Relaxed structures from a DFT study of these cases:
- atomic O on the Si-terminated IrSi(011) surface; axes b < a < c, 1.3 O atoms/nm²
- subsurface interstitial O under the Si-terminated IrSi(011) surface; axes b < a < c, 1.3 O atoms/nm²
- inward diffusion of O at the Si-terminated IrSi(011) surface; axes b < a < c, 1.3 O atoms/nm²
- outward diffusion of O at the Si-terminated IrSi(011) surface; axes b < a < c, 1.3 O atoms/nm²
- the transition state for diffusion of O into the Si-terminated IrSi(011) surface; axes b < a < c, 1.3 O atoms/nm²

They can include metastable forms, forms that only their symmetry keeps from distorting, and reference structures, such as a clean host or a free molecule. Many lattices were held, and may come from another functional. Learned potentials proposed many of the starting structures, and made any amorphous part.

A slab (32 Ir, 1 O and 32 Si atoms), relaxed in rev-vdW-DF2 with the first 20 atoms held:
65
Lattice="9.0045 0 0 -2.1388 8.7468 0 0 0 24.1" pbc="T T F"
Si 1.628 0.965 5.5
Si 7.384 2.563 5.5
Si 5.061 5.339 5.5
Si 1.812 6.936 5.5
Ir 3.87 0.513 6.288
Ir 8.356 0.492 6.288
Ir 2.784 4.865 6.288
Ir 7.303 4.887 6.288
Ir 0.675 2.987 6.55
Ir 5.194 3.008 6.55
Ir -0.377 7.381 6.55
Ir 4.108 7.36 6.55
Si 6.166 0.937 7.338
Si 2.918 2.535 7.338
Si 0.594 5.311 7.338
Si 6.351 6.908 7.338
Si 2.835 0.018 8.418
Si 8.591 1.615 8.418
Si 6.268 4.391 8.418
Si 3.02 5.989 8.418
Ir -0.487 3.932 9.249
Ir 4.009 3.904 9.238
Ir -1.568 8.274 9.241
Ir 2.95 8.301 9.246
Ir 1.882 2.027 9.442
Ir 6.407 2.058 9.471
Ir 0.835 6.435 9.471
Ir 5.323 6.398 9.466
Si 4.127 1.592 10.242
Si 1.814 4.343 10.206
Si 5.235 8.711 10.223
Si -1.448 5.963 10.282
Si 0.756 0.695 11.33
Si 7.391 3.476 11.332
Si 4.199 5.072 11.34
Si 1.857 7.858 11.341
Ir 0.657 3.037 12.046
Ir 4.117 7.394 12.139
Ir 5.133 3.011 12.16
Ir -0.413 7.386 12.164
Ir 3.034 1.141 12.326
Ir 7.548 1.162 12.28
Ir 1.993 5.533 12.265
Ir 6.508 5.472 12.436
Si 5.28 0.681 13.129
Si -0.232 5.038 13.099
Si 6.385 7.856 13.143
Si 2.904 3.463 13.167
Si -0.363 2.506 14.238
Si 5.36 4.173 14.302
Si 3.028 6.861 14.287
Si -0.145 8.568 14.313
Ir 6.336 2.006 14.894
Ir 0.749 6.368 14.86
Ir 5.337 6.53 14.937
Ir 1.926 2.134 15
Ir 7.577 4.568 15.098
Ir 4.229 0.173 15.184
Ir 8.784 0.257 15.198
Ir 3.19 4.624 15.236
Si 4.167 2.516 15.832
Si -1.393 6.906 15.822
Si 4.336 8.488 15.821
Si 0.93 4.15 15.956
O -0.386 4.011 16.908

A slab (32 Ir, 1 O and 32 Si atoms), relaxed in rev-vdW-DF2 with the first 20 atoms held:
65
Lattice="9.0045 0 0 -2.1388 8.7468 0 0 0 24.1" pbc="T T F"
Si 1.628 0.965 5.5
Si 7.384 2.563 5.5
Si 5.061 5.339 5.5
Si 1.812 6.936 5.5
Ir 3.87 0.513 6.288
Ir 8.356 0.492 6.288
Ir 2.784 4.865 6.288
Ir 7.303 4.887 6.288
Ir 0.675 2.987 6.55
Ir 5.194 3.008 6.55
Ir -0.377 7.381 6.55
Ir 4.108 7.36 6.55
Si 6.166 0.937 7.338
Si 2.918 2.535 7.338
Si 0.594 5.311 7.338
Si 6.351 6.908 7.338
Si 2.835 0.018 8.418
Si 8.591 1.615 8.418
Si 6.268 4.391 8.418
Si 3.02 5.989 8.418
Ir -0.483 3.932 9.236
Ir 4.003 3.902 9.242
Ir -1.567 8.274 9.233
Ir 2.946 8.305 9.246
Ir 1.877 2.03 9.439
Ir 5.315 6.401 9.449
Ir 6.406 2.058 9.462
Ir 0.845 6.429 9.469
Si 1.806 4.341 10.232
Si -1.433 5.965 10.242
Si 5.242 8.719 10.227
Si 4.113 1.581 10.273
Si 0.791 0.683 11.338
Si 7.444 3.473 11.338
Si 4.206 5.069 11.342
Si 1.866 7.851 11.352
Ir 0.683 3.007 12.113
Ir 5.174 2.995 12.123
Ir 4.116 7.395 12.116
Ir -0.399 7.365 12.15
Ir 7.583 1.144 12.295
Ir 2 5.52 12.309
Ir 6.498 5.496 12.328
Ir 3.074 1.104 12.426
Si 2.958 3.431 13.137
Si 5.347 0.685 13.153
Si -0.256 5.051 13.165
Si 6.405 7.827 13.168
Si -0.287 2.454 14.286
Si 5.511 4.118 14.286
Si 3.12 6.821 14.289
Si -0.064 8.479 14.318
Ir 1.988 2.046 15.018
Ir 6.445 1.961 14.974
Ir 0.853 6.322 15.01
Ir 5.44 6.435 14.993
Ir 3.273 4.553 15.149
Ir 4.328 0.132 15.206
Ir 8.868 0.178 15.238
Ir 7.753 4.479 15.206
Si 4.265 2.503 15.832
Si -1.324 6.828 15.835
Si 4.418 8.428 15.834
Si 0.988 4.099 16.028
O 1.269 2.835 17.009

A slab (32 Ir, 1 O and 32 Si atoms), relaxed in rev-vdW-DF2 with the first 20 atoms held:
65
Lattice="9.0045 0 0 -2.1388 8.7468 0 0 0 24.1" pbc="T T F"
Si 1.628 0.965 5.5
Si 7.384 2.563 5.5
Si 5.061 5.339 5.5
Si 1.812 6.936 5.5
Ir 3.87 0.513 6.288
Ir 8.356 0.492 6.288
Ir 2.784 4.865 6.288
Ir 7.303 4.887 6.288
Ir 0.675 2.987 6.55
Ir 5.194 3.008 6.55
Ir -0.377 7.381 6.55
Ir 4.108 7.36 6.55
Si 6.166 0.937 7.338
Si 2.918 2.535 7.338
Si 0.594 5.311 7.338
Si 6.351 6.908 7.338
Si 2.835 0.018 8.418
Si 8.591 1.615 8.418
Si 6.268 4.391 8.418
Si 3.02 5.989 8.418
Ir -0.477 3.928 9.249
Ir 3.999 3.911 9.245
Ir -1.575 8.284 9.232
Ir 2.954 8.302 9.238
Ir 1.883 2.031 9.447
Ir 6.411 2.057 9.453
Ir 0.848 6.436 9.453
Ir 5.318 6.404 9.489
Si 4.137 1.582 10.216
Si 1.801 4.359 10.247
Si -1.413 5.972 10.217
Si 5.223 8.727 10.257
Si 0.748 0.705 11.327
Si 7.419 3.476 11.338
Si 4.157 5.102 11.342
Si 1.901 7.848 11.355
Ir 0.674 3.026 12.089
Ir 5.132 3.017 12.081
Ir -0.405 7.381 12.107
Ir 4.131 7.385 12.238
Ir 3.045 1.135 12.292
Ir 7.554 1.165 12.345
Ir 6.452 5.512 12.274
Ir 1.968 5.54 12.353
Si 2.941 3.449 13.112
Si -0.309 5.064 13.144
Si 6.424 7.825 13.102
Si 5.267 0.71 13.18
Si 5.432 4.136 14.233
Si -0.126 8.535 14.239
Si -0.412 2.533 14.266
Si 2.982 6.859 14.332
Ir 1.91 2.11 14.908
Ir 5.283 6.53 14.871
Ir 6.322 1.992 15.007
Ir 0.709 6.392 15.033
Ir 8.783 0.22 15.139
Ir 7.692 4.506 15.182
Ir 3.2 4.579 15.166
Ir 4.218 0.154 15.251
Si 4.157 2.531 15.822
Si 4.363 8.502 15.848
Si 0.917 4.1 15.852
Si -1.298 7.09 16.087
O 6.576 5.94 16.557

A slab (32 Ir, 1 O and 32 Si atoms), relaxed in rev-vdW-DF2 with the first 20 atoms held:
65
Lattice="9.0045 0 0 -2.1388 8.7468 0 0 0 24.1" pbc="T T F"
Si 1.628 0.965 5.5
Si 7.384 2.563 5.5
Si 5.061 5.339 5.5
Si 1.812 6.936 5.5
Ir 3.87 0.513 6.288
Ir 8.356 0.492 6.288
Ir 2.784 4.865 6.288
Ir 7.303 4.887 6.288
Ir 0.675 2.987 6.55
Ir 5.194 3.008 6.55
Ir -0.377 7.381 6.55
Ir 4.108 7.36 6.55
Si 6.166 0.937 7.338
Si 2.918 2.535 7.338
Si 0.594 5.311 7.338
Si 6.351 6.908 7.338
Si 2.835 0.018 8.418
Si 8.591 1.615 8.418
Si 6.268 4.391 8.418
Si 3.02 5.989 8.418
Ir -0.478 3.936 9.207
Ir 3.998 3.904 9.183
Ir 2.95 8.325 9.21
Ir -1.553 8.263 9.288
Ir 6.4 2.07 9.438
Ir 0.865 6.436 9.437
Ir 1.874 2.045 9.479
Ir 5.312 6.403 9.484
Si -1.409 5.936 10.206
Si 4.134 1.591 10.286
Si 1.808 4.35 10.262
Si 5.214 8.736 10.312
Si 7.498 3.373 11.3
Si 4.245 4.961 11.326
Si 1.954 7.808 11.331
Si 0.786 0.773 11.353
Ir -0.48 7.434 11.931
Ir 5.265 2.919 12.184
Ir 0.685 3.006 12.285
Ir 6.478 5.48 12.261
Ir 4.128 7.336 12.252
Ir 3.138 1.055 12.419
Ir 7.64 1.063 12.441
Ir 2.186 5.341 12.36
Si 6.464 7.751 13.217
Si 5.367 0.622 13.294
Si 3.092 3.351 13.262
Si -0.587 4.72 13.342
O 0.429 6.07 13.355
Si 5.668 4.004 14.364
Si 3.275 6.719 14.445
Si 0.102 8.432 14.41
Si -0.15 2.34 14.48
Ir 2.171 1.981 15.129
Ir 5.624 6.316 15.068
Ir 6.582 1.852 15.16
Ir 0.016 0.06 15.301
Ir 3.443 4.467 15.322
Ir 4.466 0.014 15.409
Ir 7.871 4.372 15.539
Ir 1.014 6.294 15.461
Si 4.597 8.314 15.926
Si 4.42 2.387 15.956
Si 1.175 3.965 16.021
Si -1.191 6.765 16.044

A slab (32 Ir, 1 O and 32 Si atoms), relaxed in rev-vdW-DF2 with the first 20 atoms held:
65
Lattice="9.0045 0 0 -2.1388 8.7468 0 0 0 24.1" pbc="T T F"
Si 1.628 0.965 5.5
Si 7.384 2.563 5.5
Si 5.061 5.339 5.5
Si 1.812 6.936 5.5
Ir 3.87 0.513 6.288
Ir 8.356 0.492 6.288
Ir 2.784 4.865 6.288
Ir 7.303 4.887 6.288
Ir 0.675 2.987 6.55
Ir 5.194 3.008 6.55
Ir -0.377 7.381 6.55
Ir 4.108 7.36 6.55
Si 6.166 0.937 7.338
Si 2.918 2.535 7.338
Si 0.594 5.311 7.338
Si 6.351 6.908 7.338
Si 2.835 0.018 8.418
Si 8.591 1.615 8.418
Si 6.268 4.391 8.418
Si 3.02 5.989 8.418
Ir -0.486 3.93 9.227
Ir 4.001 3.916 9.246
Ir -1.585 8.285 9.169
Ir 2.924 8.292 9.267
Ir 1.896 2.026 9.402
Ir 5.321 6.397 9.437
Ir 6.375 2.052 9.452
Ir 0.808 6.442 9.466
Si 1.855 4.397 10.25
Si 5.236 8.703 10.219
Si 4.095 1.568 10.348
Si -1.446 6 10.341
Si 0.966 0.507 11.312
Si 7.447 3.426 11.282
Si 4.306 4.967 11.391
Si 1.948 7.747 11.405
Ir 0.757 2.917 11.807
Ir 4.194 7.301 12.125
Ir 5.276 2.904 12.216
Ir 7.692 0.972 12.308
Ir 2.129 5.345 12.437
Ir -0.266 7.287 12.362
Ir 3.188 1.018 12.548
Ir 6.634 5.384 12.482
Si 5.505 0.628 13.323
Si 3.009 3.28 13.324
Si -0.149 4.959 13.253
Si 6.484 7.742 13.379
O -0.282 2.361 13.5
Si 3.338 6.641 14.315
Si 5.702 3.818 14.435
Si 0.052 8.381 14.511
Ir 1.027 6.188 15.029
Si -0.129 2.19 15.158
Ir 5.613 6.187 15.171
Ir 2.337 8.673 15.312
Ir 2.208 1.873 15.398
Ir 3.488 4.384 15.366
Ir 7.907 4.352 15.386
Ir 6.56 1.755 15.497
Ir 6.887 8.645 15.606
Si 1.224 4.01 15.997
Si -1.108 6.602 16.012
Si 4.545 8.146 15.993
Si 4.417 2.298 16.084

A slab (32 Ir, 1 O and 32 Si atoms), relaxed in rev-vdW-DF2 with the first 20 atoms held:
65
Lattice="9.0045 0 0 -2.1388 8.7468 0 0 0 24.1" pbc="T T F"
Si 1.628 0.965 5.5
Si 7.384 2.563 5.5
Si 5.061 5.339 5.5
Si 1.812 6.936 5.5
Ir 3.87 0.513 6.288
Ir 8.356 0.492 6.288
Ir 2.784 4.865 6.288
Ir 7.303 4.887 6.288
Ir 0.675 2.987 6.55
Ir 5.194 3.008 6.55
Ir -0.377 7.381 6.55
Ir 4.108 7.36 6.55
Si 6.166 0.937 7.338
Si 2.918 2.535 7.338
Si 0.594 5.311 7.338
Si 6.351 6.908 7.338
Si 2.835 0.018 8.418
Si 8.591 1.615 8.418
Si 6.268 4.391 8.418
Si 3.02 5.989 8.418
Ir 3.969 3.914 9.109
Ir -0.507 3.924 9.238
Ir -1.576 8.303 9.25
Ir 2.958 8.301 9.243
Ir 5.329 6.417 9.345
Ir 6.366 2.093 9.45
Ir 1.91 2.013 9.471
Ir 0.836 6.435 9.458
Si 7.394 0.045 10.301
Si 4.152 1.553 10.325
Si 1.756 4.34 10.296
Si -1.394 5.96 10.362
Si 0.937 0.485 11.405
Si 7.621 3.261 11.391
Si 4.152 4.386 11.364
O 5.089 5.78 11.409
Si 2.031 7.719 11.393
Ir 0.823 2.811 12.199
Ir -0.159 7.221 12.325
Ir 5.463 2.758 12.417
Ir 4.113 7.33 12.422
Ir 7.786 0.859 12.503
Ir 3.208 1.018 12.452
Ir 2.228 5.269 12.465
Ir 6.854 5.265 12.61
Si 0.023 4.825 13.299
Si 5.363 0.504 13.414
Si 3.09 3.231 13.43
Si 6.653 7.638 13.384
Si -0.034 2.239 14.413
Si 5.71 3.942 14.51
Si 3.348 6.638 14.548
Si 0.203 8.314 14.487
Ir 6.663 1.768 15.122
Ir 1.099 6.124 15.148
Ir 5.676 6.258 15.203
Ir 2.248 1.848 15.28
Ir -1.037 4.306 15.337
Ir 0.103 0.008 15.452
Ir 3.52 4.369 15.455
Ir 2.389 8.677 15.547
Si 1.192 3.847 16.026
Si -1.066 6.65 15.978
Si 4.681 8.265 16.007
Si 4.508 2.285 16.052

A slab (32 Ir, 1 O and 32 Si atoms), relaxed in rev-vdW-DF2 with the first 20 atoms held:
65
Lattice="9.0045 0 0 -2.1388 8.7468 0 0 0 24.1" pbc="T T F"
Si 1.628 0.965 5.5
Si 7.384 2.563 5.5
Si 5.061 5.339 5.5
Si 1.812 6.936 5.5
Ir 3.87 0.513 6.288
Ir 8.356 0.492 6.288
Ir 2.784 4.865 6.288
Ir 7.303 4.887 6.288
Ir 0.675 2.987 6.55
Ir 5.194 3.008 6.55
Ir -0.377 7.381 6.55
Ir 4.108 7.36 6.55
Si 6.166 0.937 7.338
Si 2.918 2.535 7.338
Si 0.594 5.311 7.338
Si 6.351 6.908 7.338
Si 2.835 0.018 8.418
Si 8.591 1.615 8.418
Si 6.268 4.391 8.418
Si 3.02 5.989 8.418
Ir -1.533 8.212 9.045
Ir -0.506 3.918 9.273
Ir 3.986 3.906 9.292
Ir 2.905 8.299 9.299
Ir 6.351 2.086 9.391
Ir 1.845 2.035 9.452
Ir 0.85 6.407 9.512
Ir 5.303 6.391 9.481
Si 5.204 8.712 9.988
Si 4.107 1.587 10.317
Si -1.422 5.97 10.301
Si 1.766 4.314 10.353
O 8.29 0.505 11.255
Si 1.001 0.641 11.281
Si 7.532 3.349 11.426
Si 4.238 5.091 11.407
Si 1.991 7.787 11.465
Ir 5.223 3.001 12.13
Ir -0.336 7.377 12.282
Ir 0.72 2.895 12.413
Ir 2.024 5.447 12.436
Ir 6.588 5.452 12.393
Ir 3.185 1.093 12.479
Ir 4.152 7.33 12.477
Ir 7.562 1.14 13.015
Si 3.045 3.41 13.26
Si -0.244 4.973 13.334
Si 6.486 7.684 13.36
Si 5.298 0.669 13.459
Si 5.622 3.939 14.388
Si 3.18 6.742 14.533
Si 0.055 8.411 14.452
Si -0.229 2.384 14.648
Ir 2.107 1.979 15.13
Ir 5.544 6.295 15.14
Ir 0.928 6.235 15.17
Ir 3.386 4.462 15.339
Ir 8.954 0.076 15.413
Ir 4.388 0.029 15.544
Ir 6.508 1.887 15.465
Ir 7.805 4.406 15.478
Si 1.111 3.995 16.015
Si -1.227 6.764 16.012
Si 4.3 2.411 16.07
Si 4.53 8.283 16.054

A slab (32 Ir, 1 O and 32 Si atoms), relaxed in rev-vdW-DF2 with the first 20 atoms held:
65
Lattice="9.0045 0 0 -2.1388 8.7468 0 0 0 24.1" pbc="T T F"
Si 1.628 0.965 5.5
Si 7.384 2.563 5.5
Si 5.061 5.339 5.5
Si 1.812 6.936 5.5
Ir 3.87 0.513 6.288
Ir 8.356 0.492 6.288
Ir 2.784 4.865 6.288
Ir 7.303 4.887 6.288
Ir 0.675 2.987 6.55
Ir 5.194 3.008 6.55
Ir -0.377 7.381 6.55
Ir 4.108 7.36 6.55
Si 6.166 0.937 7.338
Si 2.918 2.535 7.338
Si 0.594 5.311 7.338
Si 6.351 6.908 7.338
Si 2.835 0.018 8.418
Si 8.591 1.615 8.418
Si 6.268 4.391 8.418
Si 3.02 5.989 8.418
Ir -0.51 3.932 9.225
Ir 4.002 3.933 9.228
Ir -1.567 8.323 9.219
Ir 2.927 8.277 9.249
Ir 1.888 2.085 9.408
Ir 0.789 6.438 9.426
Ir 6.398 2.023 9.461
Ir 5.36 6.397 9.468
Si 5.235 8.695 10.243
Si 4.106 1.559 10.325
Si 1.811 4.387 10.312
Si -1.43 5.957 10.351
Si 1.152 0.604 11.286
Si 7.615 3.337 11.349
Si 4.359 4.899 11.4
Si 1.999 7.639 11.365
Ir 4.247 7.256 12.148
Ir 0.845 2.823 12.231
Ir 5.331 2.834 12.2
Ir 7.595 1.109 12.312
Ir -0.086 7.05 12.354
Ir 3.274 0.882 12.492
Ir 2.205 5.299 12.488
Ir 6.696 5.284 12.503
O -1.86 8.447 12.462
Si 3.159 3.231 13.227
Si 5.51 0.527 13.313
Si -0.068 4.802 13.302
Si 6.241 7.43 13.505
Si -0.126 2.103 14.406
Si 5.72 3.798 14.43
Si 3.402 6.55 14.39
Si 0.149 8.208 14.499
Ir 2.194 1.772 15.095
Ir 1.092 6.051 15.126
Ir 6.659 1.666 15.231
Ir 3.482 4.271 15.335
Ir 7.962 4.192 15.354
Ir 5.627 6.072 15.383
Ir 2.399 8.582 15.356
Ir -2.102 8.615 15.454
Si 4.438 2.187 15.928
Si 1.199 3.756 15.921
Si -1.078 6.533 15.975
Si 4.612 8.118 16.057

A slab (32 Ir, 1 O and 32 Si atoms), relaxed in rev-vdW-DF2 with the first 20 atoms held:
65
Lattice="9.0045 0 0 -2.1388 8.7468 0 0 0 24.1" pbc="T T F"
Si 1.628 0.965 5.5
Si 7.384 2.563 5.5
Si 5.061 5.339 5.5
Si 1.812 6.936 5.5
Ir 3.87 0.513 6.288
Ir 8.356 0.492 6.288
Ir 2.784 4.865 6.288
Ir 7.303 4.887 6.288
Ir 0.675 2.987 6.55
Ir 5.194 3.008 6.55
Ir -0.377 7.381 6.55
Ir 4.108 7.36 6.55
Si 6.166 0.937 7.338
Si 2.918 2.535 7.338
Si 0.594 5.311 7.338
Si 6.351 6.908 7.338
Si 2.835 0.018 8.418
Si 8.591 1.615 8.418
Si 6.268 4.391 8.418
Si 3.02 5.989 8.418
Ir -0.48 3.934 9.185
Ir 4.003 3.917 9.225
Ir 2.939 8.3 9.245
Ir -1.564 8.293 9.262
Ir 0.835 6.436 9.43
Ir 1.883 2.047 9.465
Ir 6.421 2.05 9.479
Ir 5.331 6.404 9.471
Si -1.412 5.942 10.186
Si 4.137 1.601 10.281
Si 1.802 4.365 10.29
Si 5.249 8.713 10.271
Si 7.585 3.422 11.321
Si 0.856 0.639 11.356
Si 4.26 5.024 11.353
Si 1.93 7.824 11.36
Ir 4.096 7.385 12.116
Ir 5.258 2.997 12.166
Ir 7.542 1.168 12.328
Ir 0.761 2.906 12.259
Ir 6.642 5.374 12.321
Ir -0.14 7.219 12.259
Ir 3.128 1.093 12.398
Ir 2.115 5.409 12.413
O 6.859 7.367 12.645
Si 3.087 3.39 13.226
Si 5.332 0.697 13.278
Si -0.134 4.902 13.264
Si 5.844 8.06 13.749
Si -0.215 2.28 14.416
Si 5.626 3.998 14.392
Si 3.295 6.751 14.373
Si 0.061 8.416 14.439
Ir 0.983 6.232 15.045
Ir 2.121 1.976 15.107
Ir 6.554 1.842 15.181
Ir 7.842 4.396 15.314
Ir 3.405 4.474 15.309
Ir 4.435 0.024 15.363
Ir 5.515 6.334 15.375
Ir 0.019 0.108 15.61
Si 4.357 2.387 15.94
Si 1.108 3.965 15.902
Si -1.156 6.723 15.94
Si 4.501 8.337 16.176

A slab (32 Ir, 1 O and 32 Si atoms), relaxed in rev-vdW-DF2 with the first 20 atoms held:
65
Lattice="9.0045 0 0 -2.1388 8.7468 0 0 0 24.1" pbc="T T F"
Si 1.628 0.965 5.5
Si 7.384 2.563 5.5
Si 5.061 5.339 5.5
Si 1.812 6.936 5.5
Ir 3.87 0.513 6.288
Ir 8.356 0.492 6.288
Ir 2.784 4.865 6.288
Ir 7.303 4.887 6.288
Ir 0.675 2.987 6.55
Ir 5.194 3.008 6.55
Ir -0.377 7.381 6.55
Ir 4.108 7.36 6.55
Si 6.166 0.937 7.338
Si 2.918 2.535 7.338
Si 0.594 5.311 7.338
Si 6.351 6.908 7.338
Si 2.835 0.018 8.418
Si 8.591 1.615 8.418
Si 6.268 4.391 8.418
Si 3.02 5.989 8.418
Ir -0.485 3.931 9.219
Ir 4.003 3.91 9.233
Ir 2.941 8.308 9.247
Ir -1.561 8.278 9.255
Ir 0.843 6.423 9.432
Ir 1.882 2.04 9.471
Ir 6.417 2.053 9.488
Ir 5.322 6.399 9.468
Si -1.431 5.94 10.191
Si 4.129 1.604 10.288
Si 1.812 4.366 10.286
Si 5.244 8.695 10.252
Si 7.512 3.44 11.332
Si 1.885 7.84 11.329
Si 0.78 0.671 11.361
Si 4.258 5.027 11.352
Ir -0.285 7.267 12.01
Ir 4.081 7.395 12.117
Ir 0.724 2.966 12.212
Ir 5.211 2.977 12.219
Ir 7.554 1.152 12.29
Ir 3.052 1.089 12.398
Ir 2.103 5.442 12.406
Ir 6.583 5.385 12.363
Si 5.291 0.678 13.198
Si 3.021 3.402 13.234
Si -0.142 4.979 13.221
O 7.051 7.182 13.202
Si 5.788 8.085 13.751
Si -0.306 2.396 14.358
Si 5.512 4.204 14.395
Si 3.197 6.852 14.376
Si -0.049 8.525 14.457
Ir 6.427 1.983 15.003
Ir 0.87 6.36 15.003
Ir 2.001 2.089 15.105
Ir 7.745 4.523 15.242
Ir 4.329 0.155 15.283
Ir 3.29 4.585 15.289
Ir 5.332 6.505 15.531
Ir 8.88 0.265 15.635
Si 4.265 2.507 15.911
Si 0.98 4.082 15.897
Si -1.292 6.849 15.913
Si 4.364 8.552 16.166

A slab (32 Ir, 1 O and 32 Si atoms), relaxed in rev-vdW-DF2 with the first 20 atoms held:
65
Lattice="9.0045 0 0 -2.1388 8.7468 0 0 0 24.1" pbc="T T F"
Si 1.628 0.965 5.5
Si 7.384 2.563 5.5
Si 5.061 5.339 5.5
Si 1.812 6.936 5.5
Ir 3.87 0.513 6.288
Ir 8.356 0.492 6.288
Ir 2.784 4.865 6.288
Ir 7.303 4.887 6.288
Ir 0.675 2.987 6.55
Ir 5.194 3.008 6.55
Ir -0.377 7.381 6.55
Ir 4.108 7.36 6.55
Si 6.166 0.937 7.338
Si 2.918 2.535 7.338
Si 0.594 5.311 7.338
Si 6.351 6.908 7.338
Si 2.835 0.018 8.418
Si 8.591 1.615 8.418
Si 6.268 4.391 8.418
Si 3.02 5.989 8.418
Ir -0.486 3.934 9.236
Ir 4.007 3.906 9.23
Ir -1.569 8.279 9.238
Ir 2.941 8.3 9.267
Ir 1.892 2.02 9.46
Ir 6.41 2.049 9.48
Ir 0.833 6.427 9.451
Ir 5.329 6.394 9.474
Si 1.824 4.353 10.235
Si -1.43 5.965 10.227
Si 5.245 8.699 10.229
Si 4.129 1.602 10.274
Si 7.432 3.439 11.318
Si 4.249 5.047 11.342
Si 1.821 7.85 11.335
Si 0.75 0.626 11.37
Ir 0.686 2.975 12.076
Ir -0.335 7.268 12.097
Ir 4.042 7.427 12.073
Ir 5.144 2.957 12.183
Ir 7.531 1.145 12.281
Ir 2.988 1.099 12.379
Ir 2.078 5.436 12.355
Ir 6.549 5.355 12.4
Si -0.144 4.95 13.144
Si 5.222 0.688 13.272
Si 2.978 3.408 13.267
O 7.014 7.123 13.5
Si 5.678 8.174 13.836
Si -0.171 2.356 14.246
Si 3.215 6.727 14.233
Si 5.54 4.172 14.353
Si 0.24 8.603 14.521
Ir 6.535 1.956 15.02
Ir 0.899 6.324 14.966
Ir 2.125 2.121 15.229
Ir 7.83 4.434 15.176
Si -1.518 6.817 15.291
Ir 3.405 4.59 15.352
Ir 2.487 8.692 15.452
Ir 0.016 0.369 15.649
Ir 5.075 6.848 15.722
Si 4.385 2.441 15.905
Si 1.044 4.107 15.966
Si 6.813 0.228 16.677

A slab (32 Ir, 1 O and 32 Si atoms), relaxed in rev-vdW-DF2 with the first 20 atoms held:
65
Lattice="9.0045 0 0 -2.1388 8.7468 0 0 0 24.1" pbc="T T F"
Si 1.628 0.965 5.5
Si 7.384 2.563 5.5
Si 5.061 5.339 5.5
Si 1.812 6.936 5.5
Ir 3.87 0.513 6.288
Ir 8.356 0.492 6.288
Ir 2.784 4.865 6.288
Ir 7.303 4.887 6.288
Ir 0.675 2.987 6.55
Ir 5.194 3.008 6.55
Ir -0.377 7.381 6.55
Ir 4.108 7.36 6.55
Si 6.166 0.937 7.338
Si 2.918 2.535 7.338
Si 0.594 5.311 7.338
Si 6.351 6.908 7.338
Si 2.835 0.018 8.418
Si 8.591 1.615 8.418
Si 6.268 4.391 8.418
Si 3.02 5.989 8.418
Ir 4.003 3.948 9.22
Ir -1.567 8.304 9.238
Ir 2.924 8.305 9.227
Ir -0.507 3.903 9.252
Ir 6.362 2.064 9.425
Ir 5.321 6.456 9.408
Ir 1.923 2.025 9.468
Ir 0.83 6.393 9.465
Si 1.803 4.32 10.243
Si 7.381 0.014 10.313
Si 4.141 1.588 10.348
Si 7.539 5.935 10.321
Si 4.573 4.986 11.286
Si 2.025 7.725 11.347
Si 0.914 0.547 11.402
Si 7.556 3.281 11.364
Ir 0.799 2.902 12.146
Ir -0.259 7.228 12.191
Ir 4.263 7.214 12.218
Ir 2.009 5.5 12.308
Ir 5.474 2.69 12.35
Ir 3.251 0.924 12.5
Ir 7.766 0.941 12.488
O 3.698 4.091 12.467
Ir 6.693 5.273 12.489
Si 6.578 7.619 13.228
Si 5.493 0.443 13.299
Si -0.076 4.92 13.318
Si 2.794 3.068 13.502
Si -0.047 2.193 14.39
Si 3.294 6.495 14.401
Si 0.133 8.183 14.425
Si 5.71 3.851 14.496
Ir 6.65 1.694 15.126
Ir 5.611 6.162 15.094
Ir 1.076 6.054 15.232
Ir 2.376 8.583 15.348
Ir -2.104 8.659 15.336
Ir 2.179 1.713 15.38
Ir 7.956 4.226 15.364
Ir 3.456 4.256 15.449
Si -1.147 6.577 15.924
Si 4.616 8.145 15.92
Si 4.479 2.177 15.97
Si 1.166 3.759 16.058

A slab (32 Ir, 1 O and 32 Si atoms), relaxed in rev-vdW-DF2 with the first 20 atoms held:
65
Lattice="9.0045 0 0 -2.1388 8.7468 0 0 0 24.1" pbc="T T F"
Si 1.628 0.965 5.5
Si 7.384 2.563 5.5
Si 5.061 5.339 5.5
Si 1.812 6.936 5.5
Ir 3.87 0.513 6.288
Ir 8.356 0.492 6.288
Ir 2.784 4.865 6.288
Ir 7.303 4.887 6.288
Ir 0.675 2.987 6.55
Ir 5.194 3.008 6.55
Ir -0.377 7.381 6.55
Ir 4.108 7.36 6.55
Si 6.166 0.937 7.338
Si 2.918 2.535 7.338
Si 0.594 5.311 7.338
Si 6.351 6.908 7.338
Si 2.835 0.018 8.418
Si 8.591 1.615 8.418
Si 6.268 4.391 8.418
Si 3.02 5.989 8.418
Ir -0.479 3.949 9.192
Ir 4.003 3.916 9.218
Ir -1.568 8.301 9.288
Ir 2.939 8.308 9.251
Ir 6.41 2.065 9.38
Ir 1.877 2.037 9.452
Ir 0.861 6.437 9.474
Ir 5.311 6.44 9.473
Si 4.115 1.551 10.207
Si -1.406 5.977 10.215
Si 7.358 0.032 10.343
Si 1.795 4.329 10.272
Si 7.512 3.369 11.302
Si 4.209 5.097 11.316
Si 0.816 0.647 11.411
Si 1.945 7.847 11.409
Ir 5.239 2.934 11.788
Ir 0.691 2.968 12.173
Ir 6.533 5.462 12.205
Ir -0.318 7.34 12.229
Ir 4.142 7.35 12.273
Ir 3.107 1.166 12.365
Ir 2.046 5.443 12.36
Ir 7.644 1.06 12.536
Si -0.291 4.985 13.13
Si 6.435 7.671 13.242
Si 5.348 0.76 13.277
Si 2.821 3.504 13.535
O 4.536 3.656 13.576
Si -0.024 8.546 14.333
Si -0.307 2.439 14.387
Si 3.149 6.705 14.423
Ir 0.838 6.307 14.907
Si 5.384 4.079 14.996
Ir 8.875 0.156 15.244
Ir 1.985 2.061 15.238
Ir 7.711 4.489 15.231
Ir 5.44 6.408 15.243
Ir 4.319 0.092 15.31
Ir 6.454 1.927 15.293
Ir 3.136 4.609 15.81
Si -1.271 6.852 15.876
Si 4.421 8.383 15.92
Si 0.873 4.061 15.995
Si 4.166 2.346 16.15
